Relaxed structures: Im-3m Li(110) on Pm-3m YbPd(110)

2 cells of Li(110) on 1 of YbPd(110), with [001] along [001]; the film is strained by −2.4% and −2.4% in the plane and +1.5% along its normal. The learned potential PET-MAD placed the film on the substrate, for up to three pairs of terminations. DFT then relaxed up to 6 Å on each side of the interface, with the rest of the substrate held and the rest of the film rigid, and the same atoms of each slab alone.

The interface (10 Li, 5 Pd and 5 Yb atoms), relaxed in r2SCAN+rVV10:
20
Lattice="3.3899 0 0 0 4.794 0 0 0 35.84" pbc="T T F"
Yb 3.388 0.001 6.696
Pd 1.692 2.396 7.139
Pd 1.693 0.002 9.225
Yb 0 2.399 9.433
Yb 0 0 11.895
Pd 1.695 2.397 11.895
Pd 1.697 0.013 14.339
Yb 0.002 2.409 14.391
Yb 0.004 0.022 16.79
Pd 1.699 2.417 16.918
Li 0.005 2.467 19.047
Li 1.701 0.102 19.592
Li 1.701 2.563 21.748
Li 0.006 0.168 22.015
Li 1.7 0.241 24.414
Li 0.005 2.638 24.414
Li 0.006 0.229 26.853
Li 1.701 2.626 26.853
Li 1.699 0.242 29.239
Li 0.004 2.639 29.239

The slab of Pm-3m YbPd(110) alone (5 Pd and 5 Yb atoms), relaxed in r2SCAN+rVV10:
10
Lattice="3.3899 0 0 0 4.794 0 0 0 24" pbc="T T F"
Yb 3.388 0.001 6.797
Pd 1.692 2.396 7.241
Pd 1.693 0.002 9.327
Yb 0 2.399 9.535
Yb 0 0 11.997
Pd 1.695 2.397 11.997
Yb 0.001 2.396 14.428
Pd 1.696 4.793 14.575
Pd 1.696 2.395 16.709
Yb 0.001 4.792 17.052

The strained slab of Im-3m Li(110) alone (10 Li atoms), relaxed in r2SCAN+rVV10:
10
Lattice="3.3899 0 0 0 4.794 0 0 0 23.04" pbc="T T F"
Li 1.702 0.201 6.626
Li 0.007 2.598 6.625
Li 0.009 0.183 9.055
Li 1.704 2.58 9.056
Li 1.703 0.253 11.518
Li 0.008 2.65 11.518
Li 0.009 0.241 13.957
Li 1.704 2.638 13.957
Li 1.702 0.255 16.343
Li 0.007 2.652 16.343
